Relaxed structures from a DFT study of the N vacancy at the threading screw (c-type) dislocation in AlN (P63mc)

They can include metastable forms and reference structures, such as a clean host or a free molecule. Learned potentials proposed many of the starting structures, and made any amorphous part.

The defect in the dipole's cell (Al336N335, charge +3), relaxed in r2SCAN:
671
Lattice="17.0646 -18.8737 2.4891 20.2065 18.8737 -2.4891 0 0 9.9566" pbc="T T T"
N 26.646 11.68 -1.414
N 15.859 14.317 -1.367
N 17.384 11.665 -1.348
N 20.461 11.692 -1.214
N 23.554 11.696 -1.237
N 18.914 14.404 -1.118
N 22.009 14.405 -1.061
Al 14.229 9.874 -1.036
Al 26.673 9.885 -0.862
Al 15.798 7.212 -0.833
Al 17.356 9.867 -0.776
Al 15.812 12.512 -0.846
N 20.459 17.111 -0.814
Al 25.108 7.203 -0.723
Al 20.455 9.885 -0.658
Al 23.561 9.894 -0.686
Al 25.124 12.583 -0.677
Al 17.343 4.498 -0.559
Al 18.898 7.183 -0.649
Al 22.002 7.195 -0.611
Al 18.91 12.576 -0.636
Al 22.015 12.586 -0.581
Al 20.446 4.497 -0.457
Al 23.555 4.508 -0.489
Al 17.366 15.267 -0.535
Al 20.47 15.279 -0.404
Al 18.9 1.806 -0.227
Al 22.009 1.811 -0.204
N 4.909 4.517 -0.119
N 30.99 1.671 -0.003
Al 23.566 -0.862 0.139
Al 1.8 0.893 0.076
Al 4.898 0.891 0.077
Al 35.952 0.893 0.127
N 7.977 4.625 0.083
Al 14.123 -0.929 0.195
Al 7.939 0.932 0.238
N 9.333 2.08 0.163
N 32.766 4.441 0.227
Al 26.689 -0.807 0.32
Al 32.726 0.939 0.25
N 9.596 7.219 0.389
Al 15.771 -3.585 0.492
Al 25.095 -3.56 0.544
Al 6.452 3.603 0.468
N 11.154 9.903 0.531
N 11.069 -4.507 0.599
N 11.158 4.509 0.576
N 29.799 -4.482 0.668
Al 11.062 1.5 0.666
N 29.681 4.46 0.737
N 12.707 7.207 0.748
Al 12.669 -3.534 0.822
Al 7.975 6.355 0.795
Al 26.628 -6.295 0.887
Al 28.156 -3.658 0.947
Al 31.26 3.472 0.94
Al 9.445 3.776 0.869
N 28.186 7.179 0.911
N 14.257 9.895 0.864
Al 29.842 -1.429 1.007
N 12.874 1.959 1.03
N 26.635 9.873 1.037
N 15.817 12.579 1.047
N 7.981 -4.486 1.053
N 31.531 -1.978 1.108
N 14.28 4.551 1.088
N 15.815 7.206 1.068
N 17.364 9.889 1.121
Al 11.133 -6.288 1.181
N 9.567 -1.731 1.214
N 26.613 4.488 1.189
Al 11.113 6.302 1.155
N 25.078 7.19 1.172
N 20.45 9.894 1.243
N 23.54 9.897 1.214
N 25.093 12.597 1.225
Al 9.575 -8.993 1.331
Al 29.738 -6.317 1.26
N 4.904 -4.474 1.34
N 17.345 4.468 1.341
Al 29.774 6.274 1.314
N 18.901 7.177 1.251
N 21.992 7.184 1.29
Al 12.669 8.989 1.305
N 18.908 12.604 1.263
N 21.999 12.604 1.319
N 20.442 4.47 1.444
N 23.539 4.476 1.412
N 17.358 15.306 1.357
Al 9.57 -3.614 1.505
N 6.431 -1.771 1.519
N 28.144 1.751 1.466
Al 12.7 3.678 1.55
Al 28.223 8.984 1.484
Al 14.23 11.666 1.456
N 20.454 15.306 1.494
Al 8.021 -6.297 1.553
Al 31.351 -3.758 1.611
N 34.432 -1.744 1.592
N 15.771 1.743 1.575
N 25.074 1.772 1.626
Al 14.232 6.337 1.566
Al 15.79 8.992 1.61
N 3.353 -1.766 1.657
N 18.885 1.764 1.673
N 21.992 1.769 1.697
Al 28.185 3.673 1.712
Al 26.651 6.321 1.677
Al 25.103 8.994 1.731
Al 17.359 11.664 1.733
Al 26.656 11.656 1.669
Al 15.815 14.334 1.723
Al 17.332 6.288 1.808
Al 18.899 8.978 1.794
Al 22.002 8.991 1.838
Al 23.56 11.688 1.841
Al 6.475 -3.605 1.909
Al 15.767 3.6 1.909
Al 20.441 6.29 1.918
Al 23.546 6.303 1.883
Al 20.457 11.682 1.863
N 17.314 -0.934 1.99
N 20.448 -0.924 1.988
N 23.581 -0.921 2.039
N 1.789 0.931 1.977
N 4.897 0.937 1.983
N 35.933 0.936 2.023
Al 25.091 3.625 2.013
Al 18.907 14.373 1.961
Al 22.013 14.379 2.018
Al 3.368 -3.596 2.066
N 14.101 -0.981 2.115
N 7.943 0.947 2.103
Al 18.877 3.597 2.078
Al 21.984 3.605 2.109
Al 7.888 -0.881 2.213
N 26.708 -0.947 2.189
Al 32.919 -0.864 2.248
Al 10.674 -0.713 2.2
Al 14.134 0.941 2.182
N 32.718 1.014 2.162
N 18.855 -14.373 2.323
N 18.882 -3.611 2.26
N 22.005 -3.603 2.282
Al 4.902 -0.904 2.325
Al 17.312 0.905 2.335
Al 20.463 17.069 2.265
N 15.717 -14.387 2.422
N 20.436 -6.288 2.438
N 15.757 -3.623 2.387
N 25.123 -3.599 2.44
Al 1.816 -0.902 2.364
Al 35.996 -0.9 2.367
Al 29.31 0.729 2.378
Al 20.424 0.91 2.379
Al 23.516 0.923 2.392
Al 26.523 0.919 2.359
N 10.976 1.006 2.433
N 6.469 3.63 2.374
N 17.301 -11.694 2.511
N 20.421 -11.672 2.477
N 18.87 -8.989 2.516
N 21.984 -8.965 2.547
N 17.318 -6.304 2.49
N 23.557 -6.281 2.537
N 23.523 -11.63 2.594
N 15.755 -9.016 2.632
N 14.172 -11.708 2.697
N 25.106 -8.969 2.726
N 14.206 -6.348 2.69
N 12.64 -3.687 2.727
Al 15.743 -1.773 2.725
Al 18.873 -1.783 2.666
Al 21.988 -1.778 2.69
N 29.71 -1.004 2.727
Al 3.355 1.791 2.663
N 9.549 3.706 2.728
N 8.022 6.338 2.695
Al 20.418 -15.287 2.844
N 26.665 -6.284 2.783
N 28.207 -3.607 2.833
Al 25.095 -1.774 2.813
Al 6.434 1.793 2.763
Al 34.401 1.794 2.782
N 31.259 3.65 2.84
Al 17.31 -15.288 2.867
N 12.635 -9.006 2.891
Al 20.43 -4.475 2.914
Al 14.194 -15.298 3.047
Al 18.872 -12.592 3.026
N 11.061 -11.703 3.016
Al 17.328 -4.483 2.965
Al 23.532 -4.473 3.007
Al 9.487 1.858 3.032
Al 4.906 4.494 2.956
Al 15.764 -12.6 3.134
Al 21.969 -12.578 3.069
Al 17.329 -9.901 3.141
Al 20.426 -9.882 3.101
Al 18.88 -7.184 3.068
Al 21.977 -7.17 3.095
N 11.084 -6.309 3.081
N 11.155 6.285 3.056
Al 23.515 -9.859 3.214
N 9.533 -8.999 3.229
Al 15.787 -7.214 3.192
N 29.777 -6.28 3.154
Al 14.242 -4.545 3.174
Al 28.157 -1.811 3.24
Al 7.974 4.53 3.215
N 29.731 6.289 3.214
N 12.704 8.977 3.206
Al 14.221 -9.906 3.327
Al 25.075 -7.181 3.271
Al 26.607 -4.497 3.28
Al 12.726 -1.964 3.313
Al 32.88 4.527 3.271
Al 12.65 -12.614 3.39
N 9.426 -3.723 3.375
N 12.666 3.524 3.446
N 28.191 8.986 3.384
N 14.258 11.67 3.354
Al 26.628 -9.875 3.464
Al 12.678 -7.208 3.479
N 7.959 -6.331 3.454
N 31.337 -3.604 3.474
Al 31.367 1.959 3.454
N 14.247 6.273 3.46
Al 9.561 7.195 3.461
N 15.808 8.975 3.508
Al 11.12 -9.903 3.634
Al 28.18 -7.194 3.577
N 28.074 3.733 3.562
N 26.605 6.336 3.575
N 25.08 8.999 3.631
Al 11.117 9.88 3.612
N 17.374 11.667 3.628
N 26.635 11.671 3.57
N 15.833 14.345 3.611
Al 11.101 -4.516 3.663
Al 11.069 4.497 3.674
N 17.348 6.266 3.707
N 18.91 8.97 3.693
N 21.998 8.986 3.739
N 23.548 11.703 3.742
Al 9.569 -7.209 3.841
Al 29.725 -4.527 3.753
N 6.43 -3.573 3.819
N 10.968 -1.37 3.796
N 15.785 3.56 3.8
Al 29.756 4.53 3.823
N 20.447 6.271 3.817
N 23.535 6.282 3.784
Al 12.658 7.183 3.838
N 20.457 11.693 3.765
N 25.075 3.584 3.919
Al 14.223 9.864 3.943
N 18.906 14.399 3.864
N 22.007 14.408 3.92
N 3.341 -3.568 3.966
N 29.593 1.347 3.974
N 18.887 3.57 3.976
N 21.985 3.574 4.008
Al 28.215 7.213 3.982
N 7.906 -0.862 4.061
N 32.853 -0.858 4.122
N 14.122 0.864 4.096
Al 14.192 4.48 4.141
Al 15.773 7.179 4.145
Al 26.662 9.884 4.12
Al 15.798 12.529 4.108
Al 7.971 -4.591 4.168
Al 9.289 -2.051 4.198
Al 31.309 -1.866 4.166
N 4.882 -0.871 4.224
N 17.311 0.874 4.228
N 26.553 0.883 4.211
Al 12.444 1.756 4.243
Al 17.345 9.863 4.197
N 20.455 17.108 4.164
N 1.796 -0.873 4.262
N 35.964 -0.874 4.259
N 20.431 0.881 4.277
N 23.524 0.887 4.29
Al 26.596 4.618 4.298
Al 18.883 7.18 4.327
Al 25.084 7.232 4.258
Al 20.447 9.886 4.32
Al 23.551 9.904 4.294
Al 18.903 12.573 4.34
Al 25.121 12.588 4.302
Al 4.907 -4.498 4.419
Al 27.94 2.08 4.385
Al 17.309 4.487 4.416
Al 21.988 7.199 4.368
Al 22.01 12.589 4.398
Al 17.35 15.258 4.432
Al 20.425 4.498 4.521
Al 23.526 4.517 4.489
N 15.811 -1.828 4.621
N 18.903 -1.81 4.565
N 22.02 -1.802 4.589
N 3.377 1.817 4.564
Al 15.701 1.797 4.594
Al 20.465 15.278 4.573
N 20.42 -15.254 4.745
Al 3.355 -1.803 4.742
Al 6.437 -1.803 4.655
N 25.163 -1.788 4.713
Al 34.406 -1.815 4.654
N 6.516 1.817 4.664
Al 18.855 1.806 4.744
N 34.444 1.83 4.672
N 17.301 -15.255 4.767
N 20.454 -4.49 4.816
Al 21.963 1.818 4.782
Al 25.04 1.846 4.756
N 14.179 -15.248 4.939
N 18.873 -12.573 4.926
N 17.338 -4.509 4.865
N 23.581 -4.479 4.91
N 9.697 1.866 4.889
N 4.936 4.51 4.859
N 15.753 -12.577 5.034
N 21.986 -12.559 4.971
N 17.328 -9.897 5.041
N 20.439 -9.874 5.003
N 18.89 -7.191 4.969
N 22.006 -7.172 4.997
N 23.549 -9.858 5.114
N 15.789 -7.235 5.091
N 14.27 -4.621 5.07
N 12.914 -2.08 5.147
Al 17.347 -0.886 5.062
Al 20.44 -0.881 5.065
Al 23.543 -0.866 5.111
Al 1.826 0.892 5.056
Al 4.937 0.888 5.067
Al 36.007 0.892 5.093
N 8.056 4.527 5.106
Al 17.317 -17.08 5.169
N 14.204 -9.892 5.226
N 25.12 -7.178 5.171
N 26.689 -4.487 5.176
N 28.328 -1.771 5.151
Al 14.306 -0.932 5.221
Al 8.13 0.928 5.168
N 32.885 4.592 5.17
N 12.637 -12.56 5.281
Al 18.889 -3.579 5.339
Al 26.646 -0.811 5.269
Al 32.985 0.943 5.316
N 31.557 2.057 5.278
Al 18.873 -14.388 5.401
N 26.666 -9.877 5.363
N 12.648 -7.214 5.381
Al 21.99 -3.571 5.361
N 9.61 7.209 5.359
Al 15.77 -14.388 5.502
N 11.087 -9.899 5.534
N 28.226 -7.194 5.476
Al 20.434 -6.273 5.517
Al 15.792 -3.6 5.453
Al 25.091 -3.56 5.526
Al 6.477 3.587 5.463
N 11.157 9.903 5.512
Al 17.33 -11.695 5.589
Al 20.425 -11.681 5.554
Al 18.882 -8.984 5.593
Al 21.977 -8.968 5.627
Al 17.339 -6.29 5.564
Al 23.537 -6.27 5.616
N 11.088 -4.507 5.563
N 29.778 -4.524 5.642
Al 11.185 -1.503 5.649
N 11.177 4.506 5.568
Al 23.513 -11.661 5.682
Al 15.792 -9.009 5.711
N 9.537 -7.205 5.742
N 29.747 4.504 5.716
N 12.703 7.195 5.734
Al 14.227 -11.683 5.77
Al 25.08 -8.978 5.805
Al 14.268 -6.353 5.783
Al 29.861 1.455 5.801
Al 9.577 3.532 5.793
Al 8.017 6.301 5.767
N 14.254 9.884 5.842
Al 26.635 -6.29 5.86
Al 12.8 -3.777 5.856
Al 28.184 -3.599 5.878
N 28.19 7.201 5.883
Al 12.678 -8.998 5.969
N 9.373 -1.959 6.011
Al 31.442 3.746 5.994
N 14.266 4.482 6.024
N 15.807 7.185 6.04
N 26.645 9.899 6.02
N 15.83 12.532 6.006
Al 11.124 -11.678 6.1
Al 11.131 -6.303 6.146
N 7.965 -4.55 6.073
N 31.298 -1.889 6.08
Al 11.11 6.283 6.146
N 17.365 9.87 6.095
Al 29.731 -6.32 6.243
Al 29.715 -1.073 6.247
N 12.678 1.73 6.189
N 28.102 1.954 6.213
N 26.618 4.549 6.197
N 18.902 7.174 6.228
N 25.08 7.211 6.158
N 20.451 9.894 6.222
N 23.543 9.907 6.194
N 18.908 12.6 6.243
N 25.104 12.609 6.202
Al 9.575 -8.99 6.307
N 4.9 -4.466 6.319
N 17.344 4.472 6.319
Al 29.783 6.313 6.286
N 21.993 7.187 6.268
Al 12.669 8.979 6.285
N 22.004 12.608 6.298
N 17.352 15.308 6.349
N 20.447 4.471 6.422
N 23.543 4.481 6.388
Al 14.23 11.654 6.428
Al 9.545 -3.678 6.534
Al 31.305 -3.692 6.494
N 34.4 -1.778 6.549
N 15.818 1.771 6.499
Al 12.676 3.61 6.477
Al 14.225 6.291 6.519
Al 28.23 9.003 6.463
N 20.461 15.308 6.472
Al 8.013 -6.337 6.556
N 3.363 -1.761 6.643
N 6.477 -1.741 6.552
N 18.9 1.769 6.645
N 25.13 1.778 6.649
Al 15.786 8.976 6.583
Al 26.679 11.692 6.647
N 22.009 1.775 6.682
Al 28.203 3.712 6.672
Al 26.657 6.356 6.675
Al 25.109 9.013 6.713
Al 17.37 11.637 6.71
Al 15.864 14.236 6.697
Al 17.333 6.288 6.786
Al 18.903 8.972 6.772
Al 22.005 8.994 6.816
Al 20.462 11.682 6.842
Al 23.569 11.697 6.819
Al 6.479 -3.598 6.889
Al 15.773 3.604 6.886
Al 20.444 6.291 6.896
Al 23.55 6.309 6.861
Al 18.92 14.368 6.941
Al 3.369 -3.592 7.049
N 17.352 -0.933 6.969
N 20.457 -0.92 6.967
N 23.565 -0.909 7.008
N 1.811 0.931 6.957
N 4.939 0.939 6.963
N 35.969 0.933 6.994
Al 25.105 3.64 6.993
Al 22.025 14.383 6.995
N 17.327 -17.057 7.067
N 14.305 -0.945 7.086
N 8.151 0.984 7.088
Al 18.884 3.599 7.053
Al 21.993 3.609 7.091
N 18.894 -3.611 7.241
Al 8.112 -0.939 7.159
N 26.678 -0.87 7.157
Al 32.871 -0.93 7.195
Al 11.575 0.711 7.178
Al 14.361 0.881 7.193
N 32.923 0.89 7.162
Al 20.494 17.074 7.241
N 18.876 -14.371 7.302
N 22.011 -3.598 7.262
Al 1.821 -0.901 7.341
Al 4.935 -0.901 7.308
Al 35.981 -0.904 7.32
N 30.001 0.344 7.316
Al 17.349 0.908 7.309
Al 26.756 1.041 7.303
N 15.757 -14.368 7.402
N 20.444 -6.29 7.417
N 15.779 -3.626 7.36
N 25.132 -3.57 7.426
N 11.272 -1.006 7.414
Al 20.443 0.914 7.356
Al 23.558 0.933 7.367
N 6.491 3.628 7.358
N 17.318 -11.686 7.489
N 20.436 -11.675 7.456
N 18.88 -8.989 7.494
N 21.995 -8.972 7.528
N 17.329 -6.306 7.466
N 23.565 -6.276 7.517
N 23.549 -11.659 7.579
N 15.769 -9.001 7.612
Al 18.894 -1.782 7.65
Al 3.377 1.79 7.637
N 14.208 -11.661 7.672
N 25.113 -8.971 7.705
N 14.224 -6.333 7.684
N 12.697 -3.704 7.715
Al 15.813 -1.79 7.747
Al 21.992 -1.772 7.67
Al 6.506 1.776 7.697
N 9.607 3.687 7.698
N 8.037 6.349 7.658
Al 17.333 -15.286 7.849
Al 20.438 -15.287 7.823
N 26.675 -6.277 7.758
N 28.245 -3.558 7.777
Al 25.07 -1.732 7.777
Al 34.437 1.763 7.797
N 12.643 -8.99 7.869
Al 17.341 -4.488 7.941
Al 20.439 -4.476 7.894
N 31.271 3.502 7.851
Al 4.917 4.488 7.937
Al 14.234 -15.27 8.013
Al 18.883 -12.591 8.005
N 11.085 -11.672 8.004
Al 18.887 -7.185 8.047
N 11.089 -6.282 8.047
Al 23.538 -4.465 7.985
Al 12.757 -1.858 8.019
N 11.16 6.308 8.047
Al 15.781 -12.585 8.111
Al 21.983 -12.586 8.052
Al 17.337 -9.896 8.122
Al 20.433 -9.884 8.081
Al 21.985 -7.173 8.074
N 29.777 -6.268 8.146
Al 31.282 1.582 8.057
Al 8.002 4.544 8.144
Al 23.529 -9.875 8.192
N 9.539 -8.975 8.208
Al 15.799 -7.206 8.18
Al 25.081 -7.181 8.247
Al 14.272 -4.528 8.202
Al 26.615 -4.492 8.23
Al 27.915 -1.826 8.191
N 29.734 6.237 8.187
N 12.709 8.994 8.184
Al 14.235 -9.88 8.31
Al 9.52 1.963 8.286
N 12.822 3.723 8.348
Al 32.868 4.434 8.292
N 14.267 11.68 8.327
Al 12.701 -12.543 8.382
Al 26.632 -9.884 8.441
N 31.386 -3.652 8.402
N 9.578 -3.523 8.432
N 14.287 6.33 8.42
Al 9.564 7.202 8.444
N 28.197 8.967 8.363
Al 12.683 -7.194 8.452
N 7.998 -6.272 8.451
N 15.82 8.995 8.483
Al 11.126 -9.88 8.616
Al 28.184 -7.192 8.559
N 28.193 3.511 8.577
Al 11.144 4.512 8.633
N 26.644 6.275 8.569
N 25.095 8.983 8.61
Al 11.118 9.886 8.59
Al 11.174 -4.498 8.661
Al 29.749 -4.503 8.723
N 17.363 6.276 8.689
N 18.918 8.971 8.672
N 22.005 8.982 8.716
Al 9.586 -7.186 8.832
N 6.461 -3.558 8.78
N 11.281 1.374 8.771
N 15.819 3.574 8.796
Al 29.807 4.465 8.797
N 20.458 6.27 8.796
N 23.548 6.274 8.759
Al 12.676 7.201 8.804
N 3.358 -3.567 8.947
N 25.103 3.573 8.886
N 14.345 0.865 9.04
N 18.911 3.57 8.953
N 22.008 3.572 8.989
Al 28.232 7.189 8.97
Al 8.051 -4.482 9.127
N 8.122 -0.859 9.074
N 32.972 -0.865 9.081
Al 14.276 4.588 9.14
Al 9.791 -1.76 9.228
N 1.823 -0.872 9.239
N 4.938 -0.869 9.2
N 36.014 -0.86 9.221
N 17.373 0.874 9.209
N 26.775 0.901 9.216
Al 12.959 2.051 9.174
Al 31.836 -2.176 9.327
N 20.468 0.88 9.255
N 23.591 0.882 9.262
Al 26.67 4.516 9.26
Al 4.936 -4.486 9.394
N 3.345 1.818 9.537
Al 6.543 -1.796 9.571
N 15.74 -1.813 9.649
N 18.89 -1.807 9.551
N 22.034 -1.796 9.572
N 6.437 1.833 9.593
Al 15.814 1.803 9.636
Al 28.307 1.889 9.556
N 17.31 -15.26 9.749
N 20.432 -15.254 9.722
Al 3.392 -1.799 9.712
N 25.204 -1.771 9.681
Al 34.508 -1.792 9.653
Al 25.141 1.832 9.681
N 34.325 1.793 9.703
N 17.318 -4.502 9.844
N 20.45 -4.487 9.794
N 14.185 -15.281 9.915
N 18.873 -12.572 9.905
N 18.882 -7.187 9.948
N 23.583 -4.473 9.885
N 12.556 -1.864 9.876
N 15.75 -12.584 10.011
N 21.991 -12.562 9.951
N 17.319 -9.891 10.022
N 20.437 -9.874 9.981
N 22.004 -7.169 9.974
N 28.346 -1.766 9.984
Al 20.442 -0.881 10.045
Al 17.329 -17.087 10.149
N 23.549 -9.856 10.089
N 15.763 -7.21 10.078
N 25.119 -7.175 10.146
N 14.193 -4.525 10.093
N 26.693 -4.488 10.128
Al 17.318 -0.884 10.052
N 14.194 -9.905 10.211
N 12.63 -12.623 10.285
N 26.667 -9.87 10.341
Al 18.879 -3.579 10.317
Al 21.99 -3.57 10.34
Al 18.877 -14.389 10.379
N 12.634 -7.211 10.351
Al 15.765 -14.397 10.475
Al 20.426 -11.682 10.532
N 11.085 -9.913 10.515
N 28.227 -7.182 10.457
Al 17.327 -6.284 10.547
Al 20.43 -6.272 10.495
Al 17.324 -11.695 10.566
Al 18.877 -8.983 10.572
Al 21.976 -8.967 10.604
Al 23.534 -6.268 10.593
Al 23.519 -11.66 10.651
Al 15.777 -9 10.691
N 9.541 -7.202 10.729
Al 14.218 -11.705 10.756
Al 25.079 -8.977 10.782
Al 14.227 -6.303 10.756
Al 12.672 -8.997 10.948
Al 11.12 -11.702 11.077
N 17.285 -17.061 12.052
